Relaxed surfaces of AgZnInTe3 (Cm)

Miller indices refer to the conventional cell with roughly a = 15.1 Å, b = 4.5 Å, c = 6.5 Å, beta = 115.3°. A slab's termination, or an adsorbate's site, needn't be the most stable one. Unless it was free, the lattice is the bulk crystal's, which may come from another functional.

A (401) slab (5 Ag, 5 In, 15 Te and 5 Zn atoms), relaxed in r2SCAN+rVV10 with the first 12 atoms held:
30
Lattice="4.4499 0 0 2.225 17.2738 0 0 0 26.5201" pbc="T T F"
Te 4.45 3.534 11.23
Zn 2.225 15.479 11.375
Te 4.45 16.826 11.925
Ag 4.45 11.71 12.13
Te 2.225 13.233 12.689
In 2.225 7.818 12.945
Te 4.45 9.404 13.696
Zn 4.45 4.075 13.841
Te 2.225 5.423 14.39
Ag 2.225 0.307 14.596
Te 4.45 1.829 15.155
In 2.225 13.688 15.41
In 4.45 13.693 7.383
Te 2.225 1.942 7.659
Ag 4.45 0.379 7.95
Te 2.225 15.071 8.764
Te 4.45 11.32 9.341
Zn 2.225 10.044 9.575
Te 2.225 7.535 10.14
Ag 4.45 6.029 10.273
In 2.225 1.932 10.403
Te 4.45 15.287 16.095
Zn 4.45 9.982 16.378
Te 2.225 11.372 16.918
Ag 2.225 6.41 17.047
Te 4.45 7.83 17.772
In 4.45 2.633 17.857
Zn 4.45 16.621 18.311
Te 2.225 4.081 18.696
Te 4.45 0.165 19.354

A (401) slab (5 Ag, 5 In, 15 Te and 5 Zn atoms), relaxed in r2SCAN+rVV10 with the first 12 atoms held:
30
Lattice="4.4499 0 0 2.225 17.2738 0 0 0 26.5201" pbc="T T F"
Te 4.45 3.534 11.23
Zn 2.225 15.479 11.375
Te 4.45 16.826 11.925
Ag 4.45 11.71 12.13
Te 2.225 13.233 12.689
In 2.225 7.818 12.945
Te 4.45 9.404 13.696
Zn 4.45 4.075 13.841
Te 2.225 5.423 14.39
Ag 2.225 0.307 14.596
Te 4.45 1.829 15.155
In 2.225 13.688 15.41
In 4.45 13.692 7.467
Te 2.225 1.969 7.655
Ag 4.45 0.41 7.943
Te 2.225 15.097 8.756
Te 4.45 11.308 9.342
Zn 2.225 10.03 9.577
Te 2.225 7.529 10.141
Ag 4.45 6.022 10.266
In 2.225 1.934 10.391
Te 4.45 15.283 16.099
Zn 4.45 9.985 16.364
Te 2.225 11.367 16.922
Ag 2.225 6.41 17.059
In 4.45 2.641 17.843
Te 4.45 7.854 17.805
Zn 4.45 16.641 18.301
Te 2.225 4.085 18.701
Te 4.45 0.181 19.347

A (010) slab (8 Ag, 8 In, 24 Te and 8 Zn atoms), relaxed in r2SCAN+rVV10 with the first 12 atoms held:
48
Lattice="6.3666 0 0 -0.0194 13.377 0 0 0 29.9747" pbc="T T F"
In 3.072 2.284 13.875
Te 1.423 4.543 13.875
Ag 3.152 6.714 13.875
Te 1.632 9.05 13.875
Zn 3.141 11.247 13.875
Te 1.579 13.329 13.875
Ag 6.345 0.026 16.1
Te 4.825 2.362 16.1
Zn 6.334 4.559 16.1
Te 4.772 6.64 16.1
In 6.246 8.972 16.1
Te 4.597 11.232 16.1
Te 4.813 6.546 6.735
Te 4.624 2.401 7.031
Te 4.417 11.117 7.114
Ag 5.76 0.036 7.804
Zn 5.904 4.473 7.846
In 5.785 8.86 7.79
Ag 3.405 6.726 9.118
In 3.091 2.266 9.331
Zn 3.146 11.247 9.391
Te 1.574 13.318 9.388
Te 1.503 4.61 9.521
Te 1.641 8.97 9.478
Ag 6.348 0.027 11.623
Te 4.801 2.359 11.632
Te 4.717 6.633 11.579
Te 4.585 11.217 11.648
Zn 6.317 4.558 11.68
In 6.226 8.947 11.702
In 3.053 2.258 18.272
Te 1.411 4.529 18.327
Te 1.608 9.048 18.343
Zn 3.124 11.246 18.295
Ag 3.155 6.716 18.352
Te 1.524 13.321 18.395
Te 4.834 2.281 20.496
Te 4.677 11.299 20.454
Zn 6.339 4.558 20.583
Te 4.767 6.629 20.586
In 6.265 8.954 20.644
Ag 0.232 0.037 20.857
Zn 2.711 11.162 22.128
In 2.611 2.172 22.185
Ag 2.567 6.724 22.171
Te 1.244 4.428 22.861
Te 1.431 9.089 22.944
Te 1.62 13.235 23.239
